Relaxed structures from a DFT study of Ti(CH3)Cp2 adsorbed on Si-terminated C49-TiSi2(021) (axes a < c < b)

They can include metastable forms and reference structures, such as a clean host or a free molecule. Learned potentials proposed many of the starting structures, and made any amorphous part.

A slab (C11H13Si84Ti43, net moment 1.3 μB), relaxed in rev-vdW-DF2 with the first 70 atoms held:
151
Lattice="14.5656 0 0 -6.4782 13.0456 0 0 0 27.5" pbc="T T F"
Si 7.088 1.365 6
Si 4.082 3.228 6
Si 1.076 5.092 6
Si -1.93 6.956 6
Si 9.629 8.819 6
Si 6.623 10.683 6
Si 3.616 12.547 6
Si 0.186 0.299 6.371
Si 11.745 2.163 6.371
Si 8.739 4.027 6.371
Si 5.732 5.89 6.371
Si 2.726 7.754 6.371
Si -0.28 9.618 6.371
Si -3.286 11.481 6.371
Ti 4.557 0.638 7.026
Ti 1.551 2.502 7.026
Ti -1.455 4.365 7.026
Ti 10.104 6.229 7.026
Ti 7.098 8.092 7.026
Ti 4.091 9.956 7.026
Ti 1.085 11.82 7.026
Ti 9.312 1.595 7.299
Ti 6.306 3.459 7.299
Ti 3.3 5.322 7.299
Ti 0.293 7.186 7.299
Ti -2.713 9.05 7.299
Ti 8.846 10.913 7.299
Ti 5.84 12.777 7.299
Si 2.124 0.07 7.954
Si -0.882 1.933 7.954
Si 10.677 3.797 7.954
Si 7.671 5.661 7.954
Si 4.665 7.524 7.954
Si 1.658 9.388 7.954
Si -1.348 11.252 7.954
Si 6.78 0.868 8.325
Si 3.774 2.732 8.325
Si 0.768 4.595 8.325
Si -2.238 6.459 8.325
Si 9.321 8.323 8.325
Si 6.315 10.186 8.325
Si 3.309 12.05 8.325
Si 10.971 0.914 9.162
Si 7.964 2.778 9.162
Si 4.958 4.641 9.162
Si 1.952 6.505 9.162
Si -1.054 8.369 9.162
Si -4.061 10.232 9.162
Si 7.499 12.096 9.162
Si 1.062 1.712 9.533
Si 12.621 3.576 9.533
Si 9.615 5.44 9.533
Si 6.608 7.303 9.533
Si 3.602 9.167 9.533
Si 0.596 11.031 9.533
Si -2.41 12.894 9.533
Ti 8.439 0.187 10.188
Ti 5.433 2.051 10.188
Ti 2.427 3.915 10.188
Ti -0.579 5.778 10.188
Ti -3.586 7.642 10.188
Ti 7.974 9.506 10.188
Ti 4.967 11.369 10.188
Ti 13.194 1.145 10.46
Ti 10.188 3.008 10.46
Ti 7.182 4.872 10.46
Ti 4.176 6.736 10.46
Ti 1.169 8.599 10.46
Ti -1.837 10.463 10.46
Ti -4.843 12.326 10.46
Si 2.998 1.477 11.14
Si -0.008 3.341 11.138
Si 11.549 5.207 11.137
Si 8.543 7.069 11.14
Si 5.544 8.918 11.129
Si 2.526 10.787 11.124
Si -0.491 12.659 11.13
Si 10.663 0.42 11.486
Si 7.627 2.248 11.513
Si 4.622 4.098 11.52
Si 1.614 5.962 11.52
Si -1.391 7.825 11.52
Si -4.398 9.69 11.52
Si 7.175 11.559 11.513
Si 0.27 0.423 12.321
Si 11.831 2.304 12.323
Si 8.811 4.157 12.321
Si 5.806 6.008 12.321
Si 2.801 7.873 12.318
Si -0.206 9.738 12.319
Si -3.214 11.6 12.321
Si 4.972 1.306 12.824
Si 1.962 3.166 12.81
Si -1.045 5.028 12.808
Si 10.516 6.894 12.81
Si 7.511 8.761 12.824
Si 4.525 10.584 12.789
Si 1.455 12.486 12.793
Ti 9.343 1.674 13.328
Ti 6.344 3.527 13.341
Ti 3.339 5.387 13.338
Ti 0.332 7.249 13.343
Ti -2.673 9.114 13.338
Ti 8.89 10.978 13.341
Ti 5.897 12.842 13.323
Ti 2.503 0.682 13.606
Ti -0.502 2.541 13.604
Ti 11.052 4.41 13.604
Ti 8.05 6.273 13.606
Ti 5.042 8.129 13.604
Ti 2.034 9.994 13.569
Ti -0.974 11.86 13.606
Si 3.442 12.263 14.169
Si 6.856 0.986 14.374
Si 3.837 2.844 14.367
Si 0.831 4.705 14.363
Si -2.168 6.564 14.363
Si 9.392 8.429 14.367
Si 6.389 10.305 14.373
Si 0.122 0.193 14.638
Si 11.68 2.064 14.636
Si 8.671 3.923 14.638
Si 5.674 5.783 14.637
Si 2.668 7.635 14.629
Si -0.364 9.514 14.63
Si -3.357 11.382 14.636
H 2.248 10.364 15.641
C 2.885 11.282 15.745
H 3.846 10.934 16.212
H 2.272 12.001 16.349
H 5.47 12.765 16.727
H 9.683 1.142 17.082
H 1.126 9.357 17.211
H 3.579 8.35 17.719
C 4.92 12.867 17.664
C 10.203 0.57 17.851
C 1.72 9.543 18.106
Ti 3.212 11.345 18.234
C 3.006 8.999 18.379
C 5.258 12.251 18.895
H 6.125 11.621 19.077
C 9.794 0.421 19.201
C 1.331 10.362 19.202
H 0.391 10.899 19.3
C 3.419 9.483 19.644
H 8.921 0.879 19.659
C 4.271 12.632 19.85
H 4.364 9.262 20.133
C 2.383 10.317 20.156
H 4.26 12.345 20.897
H 2.39 10.828 21.115

A slab (C11H13Si84Ti43, net moment 1 μB), relaxed in rev-vdW-DF2 with the first 70 atoms held:
151
Lattice="14.5656 0 0 -6.4782 13.0456 0 0 0 27.5" pbc="T T F"
Si 7.088 1.365 6
Si 4.082 3.228 6
Si 1.076 5.092 6
Si -1.93 6.956 6
Si 9.629 8.819 6
Si 6.623 10.683 6
Si 3.616 12.547 6
Si 0.186 0.299 6.371
Si 11.745 2.163 6.371
Si 8.739 4.027 6.371
Si 5.732 5.89 6.371
Si 2.726 7.754 6.371
Si -0.28 9.618 6.371
Si -3.286 11.481 6.371
Ti 4.557 0.638 7.026
Ti 1.551 2.502 7.026
Ti -1.455 4.365 7.026
Ti 10.104 6.229 7.026
Ti 7.098 8.092 7.026
Ti 4.091 9.956 7.026
Ti 1.085 11.82 7.026
Ti 9.312 1.595 7.299
Ti 6.306 3.459 7.299
Ti 3.3 5.322 7.299
Ti 0.293 7.186 7.299
Ti -2.713 9.05 7.299
Ti 8.846 10.913 7.299
Ti 5.84 12.777 7.299
Si 2.124 0.07 7.954
Si -0.882 1.933 7.954
Si 10.677 3.797 7.954
Si 7.671 5.661 7.954
Si 4.665 7.524 7.954
Si 1.658 9.388 7.954
Si -1.348 11.252 7.954
Si 6.78 0.868 8.325
Si 3.774 2.732 8.325
Si 0.768 4.595 8.325
Si -2.238 6.459 8.325
Si 9.321 8.323 8.325
Si 6.315 10.186 8.325
Si 3.309 12.05 8.325
Si 10.971 0.914 9.162
Si 7.964 2.778 9.162
Si 4.958 4.641 9.162
Si 1.952 6.505 9.162
Si -1.054 8.369 9.162
Si -4.061 10.232 9.162
Si 7.499 12.096 9.162
Si 1.062 1.712 9.533
Si 12.621 3.576 9.533
Si 9.615 5.44 9.533
Si 6.608 7.303 9.533
Si 3.602 9.167 9.533
Si 0.596 11.031 9.533
Si -2.41 12.894 9.533
Ti 8.439 0.187 10.188
Ti 5.433 2.051 10.188
Ti 2.427 3.915 10.188
Ti -0.579 5.778 10.188
Ti -3.586 7.642 10.188
Ti 7.974 9.506 10.188
Ti 4.967 11.369 10.188
Ti 13.194 1.145 10.46
Ti 10.188 3.008 10.46
Ti 7.182 4.872 10.46
Ti 4.176 6.736 10.46
Ti 1.169 8.599 10.46
Ti -1.837 10.463 10.46
Ti -4.843 12.326 10.46
Si 2.984 1.474 11.137
Si 11.559 5.202 11.141
Si 8.543 7.07 11.133
Si 5.538 8.933 11.135
Si 2.531 10.798 11.135
Si -0.471 12.647 11.129
Si -0.025 3.342 11.154
Si 10.632 0.368 11.515
Si 7.633 2.239 11.511
Si 4.65 4.144 11.486
Si 1.62 5.988 11.509
Si -1.385 7.825 11.519
Si -4.397 9.691 11.517
Si 7.165 11.552 11.517
Si 0.262 0.418 12.318
Si 11.817 2.282 12.303
Si 8.818 4.147 12.316
Si 5.825 6.029 12.32
Si 2.809 7.898 12.292
Si -0.208 9.736 12.323
Si -3.212 11.603 12.319
Si 4.986 1.272 12.791
Si 10.503 6.894 12.785
Si 7.511 8.756 12.806
Si 4.503 10.618 12.806
Si 1.497 12.484 12.811
Si 1.91 3.189 12.861
Si -1.024 5.023 12.888
Ti 9.345 1.655 13.327
Ti 6.361 3.522 13.325
Ti 3.348 5.406 13.316
Ti -2.675 9.113 13.331
Ti 8.889 10.973 13.342
Ti 5.875 12.833 13.329
Ti 0.333 7.257 13.357
Ti 2.502 0.674 13.598
Ti -0.529 2.512 13.602
Ti 11.048 4.407 13.589
Ti 8.057 6.27 13.599
Ti 5.044 8.131 13.6
Ti 2.035 10.001 13.597
Ti -0.969 11.855 13.602
Si 3.908 2.928 14.205
Si -2.206 6.614 14.342
Si 6.861 0.976 14.363
Si 9.39 8.428 14.36
Si 6.381 10.289 14.36
Si 3.377 12.152 14.361
Si 0.848 4.775 14.512
Si 0.101 0.174 14.628
Si 11.646 2.038 14.604
Si 8.673 3.921 14.633
Si 5.684 5.782 14.632
Si 2.664 7.657 14.586
Si -0.341 9.51 14.64
Si -3.339 11.353 14.632
H 2.855 0.951 15.658
C 3.313 1.978 15.761
H -2.041 4.423 16.036
H 2.549 2.576 16.279
H 4.181 1.793 16.413
H 3.462 5.222 16.354
H -0.831 2.177 16.921
C -1.611 4.277 17.021
H 2.185 7.478 17.125
C 2.897 5.354 17.274
Ti 0.605 4.846 17.401
C -0.982 3.092 17.491
C 2.243 6.546 17.684
H -2.011 6.247 18.01
C -1.59 5.245 18.063
H 3.131 3.374 18.31
C 2.72 4.38 18.298
C -0.556 3.329 18.816
C 1.65 6.314 18.946
C -0.945 4.652 19.175
C 1.962 4.981 19.332
H -0.021 2.625 19.45
H 1.067 7.031 19.516
H -0.768 5.127 20.136
H 1.664 4.501 20.26

A slab (C11H13Si84Ti43, net moment 1.3 μB), relaxed in rev-vdW-DF2 with the first 70 atoms held:
151
Lattice="14.5656 0 0 -6.4782 13.0456 0 0 0 27.5" pbc="T T F"
Si 7.088 1.365 6
Si 4.082 3.228 6
Si 1.076 5.092 6
Si -1.93 6.956 6
Si 9.629 8.819 6
Si 6.623 10.683 6
Si 3.616 12.547 6
Si 0.186 0.299 6.371
Si 11.745 2.163 6.371
Si 8.739 4.027 6.371
Si 5.732 5.89 6.371
Si 2.726 7.754 6.371
Si -0.28 9.618 6.371
Si -3.286 11.481 6.371
Ti 4.557 0.638 7.026
Ti 1.551 2.502 7.026
Ti -1.455 4.365 7.026
Ti 10.104 6.229 7.026
Ti 7.098 8.092 7.026
Ti 4.091 9.956 7.026
Ti 1.085 11.82 7.026
Ti 9.312 1.595 7.299
Ti 6.306 3.459 7.299
Ti 3.3 5.322 7.299
Ti 0.293 7.186 7.299
Ti -2.713 9.05 7.299
Ti 8.846 10.913 7.299
Ti 5.84 12.777 7.299
Si 2.124 0.07 7.954
Si -0.882 1.933 7.954
Si 10.677 3.797 7.954
Si 7.671 5.661 7.954
Si 4.665 7.524 7.954
Si 1.658 9.388 7.954
Si -1.348 11.252 7.954
Si 6.78 0.868 8.325
Si 3.774 2.732 8.325
Si 0.768 4.595 8.325
Si -2.238 6.459 8.325
Si 9.321 8.323 8.325
Si 6.315 10.186 8.325
Si 3.309 12.05 8.325
Si 10.971 0.914 9.162
Si 7.964 2.778 9.162
Si 4.958 4.641 9.162
Si 1.952 6.505 9.162
Si -1.054 8.369 9.162
Si -4.061 10.232 9.162
Si 7.499 12.096 9.162
Si 1.062 1.712 9.533
Si 12.621 3.576 9.533
Si 9.615 5.44 9.533
Si 6.608 7.303 9.533
Si 3.602 9.167 9.533
Si 0.596 11.031 9.533
Si -2.41 12.894 9.533
Ti 8.439 0.187 10.188
Ti 5.433 2.051 10.188
Ti 2.427 3.915 10.188
Ti -0.579 5.778 10.188
Ti -3.586 7.642 10.188
Ti 7.974 9.506 10.188
Ti 4.967 11.369 10.188
Ti 13.194 1.145 10.46
Ti 10.188 3.008 10.46
Ti 7.182 4.872 10.46
Ti 4.176 6.736 10.46
Ti 1.169 8.599 10.46
Ti -1.837 10.463 10.46
Ti -4.843 12.326 10.46
Si 2.999 1.478 11.137
Si -0.01 3.343 11.137
Si 11.549 5.206 11.14
Si 8.55 7.054 11.129
Si 5.532 8.923 11.124
Si 2.515 10.795 11.13
Si -0.474 12.659 11.14
Si 10.634 0.385 11.513
Si 7.628 2.235 11.52
Si 4.62 4.098 11.52
Si 1.616 5.962 11.52
Si -1.392 7.827 11.52
Si -4.384 9.695 11.513
Si 7.192 11.602 11.486
Si 0.272 0.44 12.323
Si 11.818 2.293 12.321
Si 8.812 4.144 12.321
Si 5.807 6.009 12.319
Si 2.8 7.875 12.318
Si -0.208 9.736 12.321
Si -3.202 11.605 12.321
Si 4.969 1.303 12.81
Si 1.962 3.165 12.808
Si -1.044 5.03 12.809
Si 10.517 6.898 12.824
Si 7.531 8.721 12.789
Si 4.461 10.623 12.792
Si 1.501 12.488 12.824
Ti 9.351 1.663 13.341
Ti 6.346 3.524 13.339
Ti 3.338 5.386 13.344
Ti 0.333 7.251 13.338
Ti -2.67 9.115 13.341
Ti 8.903 10.978 13.324
Ti 5.872 12.856 13.329
Ti 2.505 0.678 13.604
Ti -0.507 2.546 13.603
Ti 11.056 4.41 13.606
Ti 8.048 6.266 13.605
Ti 5.041 8.13 13.569
Ti 2.032 9.997 13.605
Ti -0.968 11.864 13.606
Si 6.448 10.399 14.168
Si 6.844 0.98 14.367
Si 3.837 2.841 14.363
Si 0.838 4.701 14.363
Si -2.167 6.566 14.367
Si 9.394 8.443 14.374
Si 3.383 12.169 14.374
Si 0.122 0.2 14.636
Si 11.678 2.06 14.638
Si 8.68 3.92 14.637
Si 5.674 5.772 14.631
Si 2.642 7.652 14.629
Si -0.35 9.518 14.636
Si -3.35 11.376 14.638
H 5.276 8.483 15.639
C 5.876 9.426 15.744
H 6.832 9.117 16.247
H 5.224 10.138 16.314
H 8.405 10.959 16.789
H 6.113 12.363 17.023
H 4.059 7.538 17.184
C 7.818 11.075 17.701
H 6.493 6.545 17.799
C 6.609 11.814 17.825
C 4.62 7.74 18.096
Ti 6.102 9.548 18.241
C 5.896 7.206 18.426
C 8.113 10.49 18.959
C 4.19 8.579 19.161
H 3.245 9.114 19.214
H 8.979 9.874 19.188
C 6.15 11.692 19.162
H 5.254 12.15 19.575
C 6.263 7.715 19.695
C 7.087 10.882 19.865
H 7.19 7.507 20.223
C 5.207 8.556 20.153
H 7.038 10.619 20.918
H 5.177 9.086 21.1

A slab (C11H13Si84Ti43, net moment 1.3 μB), relaxed in rev-vdW-DF2 with the first 70 atoms held:
151
Lattice="14.5656 0 0 -6.4782 13.0456 0 0 0 27.5" pbc="T T F"
Si 7.088 1.365 6
Si 4.082 3.228 6
Si 1.076 5.092 6
Si -1.93 6.956 6
Si 9.629 8.819 6
Si 6.623 10.683 6
Si 3.616 12.547 6
Si 0.186 0.299 6.371
Si 11.745 2.163 6.371
Si 8.739 4.027 6.371
Si 5.732 5.89 6.371
Si 2.726 7.754 6.371
Si -0.28 9.618 6.371
Si -3.286 11.481 6.371
Ti 4.557 0.638 7.026
Ti 1.551 2.502 7.026
Ti -1.455 4.365 7.026
Ti 10.104 6.229 7.026
Ti 7.098 8.092 7.026
Ti 4.091 9.956 7.026
Ti 1.085 11.82 7.026
Ti 9.312 1.595 7.299
Ti 6.306 3.459 7.299
Ti 3.3 5.322 7.299
Ti 0.293 7.186 7.299
Ti -2.713 9.05 7.299
Ti 8.846 10.913 7.299
Ti 5.84 12.777 7.299
Si 2.124 0.07 7.954
Si -0.882 1.933 7.954
Si 10.677 3.797 7.954
Si 7.671 5.661 7.954
Si 4.665 7.524 7.954
Si 1.658 9.388 7.954
Si -1.348 11.252 7.954
Si 6.78 0.868 8.325
Si 3.774 2.732 8.325
Si 0.768 4.595 8.325
Si -2.238 6.459 8.325
Si 9.321 8.323 8.325
Si 6.315 10.186 8.325
Si 3.309 12.05 8.325
Si 10.971 0.914 9.162
Si 7.964 2.778 9.162
Si 4.958 4.641 9.162
Si 1.952 6.505 9.162
Si -1.054 8.369 9.162
Si -4.061 10.232 9.162
Si 7.499 12.096 9.162
Si 1.062 1.712 9.533
Si 12.621 3.576 9.533
Si 9.615 5.44 9.533
Si 6.608 7.303 9.533
Si 3.602 9.167 9.533
Si 0.596 11.031 9.533
Si -2.41 12.894 9.533
Ti 8.439 0.187 10.188
Ti 5.433 2.051 10.188
Ti 2.427 3.915 10.188
Ti -0.579 5.778 10.188
Ti -3.586 7.642 10.188
Ti 7.974 9.506 10.188
Ti 4.967 11.369 10.188
Ti 13.194 1.145 10.46
Ti 10.188 3.008 10.46
Ti 7.182 4.872 10.46
Ti 4.176 6.736 10.46
Ti 1.169 8.599 10.46
Ti -1.837 10.463 10.46
Ti -4.843 12.326 10.46
Si 2.998 1.477 11.14
Si -0.008 3.341 11.138
Si 11.549 5.207 11.138
Si 8.543 7.069 11.139
Si 5.544 8.918 11.129
Si 2.526 10.787 11.124
Si -0.491 12.659 11.13
Si 10.663 0.42 11.486
Si 7.628 2.249 11.513
Si 4.622 4.098 11.52
Si 1.614 5.961 11.52
Si -1.391 7.825 11.521
Si -4.397 9.69 11.52
Si 7.175 11.558 11.513
Si 0.27 0.423 12.32
Si 11.831 2.304 12.324
Si 8.812 4.157 12.321
Si 5.806 6.007 12.321
Si 2.801 7.873 12.317
Si -0.206 9.738 12.32
Si -3.214 11.6 12.321
Si 4.972 1.306 12.824
Si 1.962 3.166 12.81
Si -1.045 5.028 12.808
Si 10.516 6.894 12.81
Si 7.511 8.761 12.822
Si 4.525 10.585 12.789
Si 1.455 12.486 12.793
Ti 9.343 1.675 13.329
Ti 6.344 3.527 13.341
Ti 3.339 5.386 13.338
Ti 0.333 7.249 13.344
Ti -2.673 9.115 13.339
Ti 8.889 10.978 13.341
Ti 5.897 12.842 13.322
Ti 2.503 0.682 13.606
Ti -0.502 2.542 13.604
Ti 11.052 4.41 13.604
Ti 8.05 6.274 13.606
Ti 5.042 8.129 13.603
Ti 2.035 9.994 13.568
Ti -0.974 11.86 13.606
Si 3.443 12.265 14.169
Si 6.855 0.986 14.374
Si 3.837 2.844 14.367
Si 0.83 4.704 14.364
Si -2.168 6.565 14.363
Si 9.392 8.43 14.368
Si 6.391 10.303 14.372
Si 0.122 0.193 14.637
Si 11.68 2.063 14.638
Si 8.671 3.924 14.638
Si 5.673 5.783 14.637
Si 2.67 7.634 14.627
Si -0.362 9.515 14.632
Si -3.357 11.382 14.636
H 2.223 10.38 15.637
C 2.898 11.271 15.742
H 3.863 10.884 16.169
H 2.327 11.993 16.381
H 5.527 12.702 16.677
H 9.77 1.082 17.171
H 1.3 9.199 17.163
C 5.014 12.773 17.637
H 3.762 8.252 17.739
C 10.312 0.476 17.897
C 1.868 9.409 18.069
Ti 3.316 11.241 18.218
C 3.159 8.895 18.379
C 5.393 12.108 18.83
H 6.261 11.464 18.953
C 1.431 10.223 19.151
H 0.478 10.741 19.22
C 9.953 0.279 19.256
C 3.525 9.395 19.651
H 9.102 0.724 19.765
C 4.448 12.46 19.835
C 2.458 10.209 20.131
H 4.463 9.201 20.167
H 4.471 12.13 20.87
H 2.433 10.732 21.083
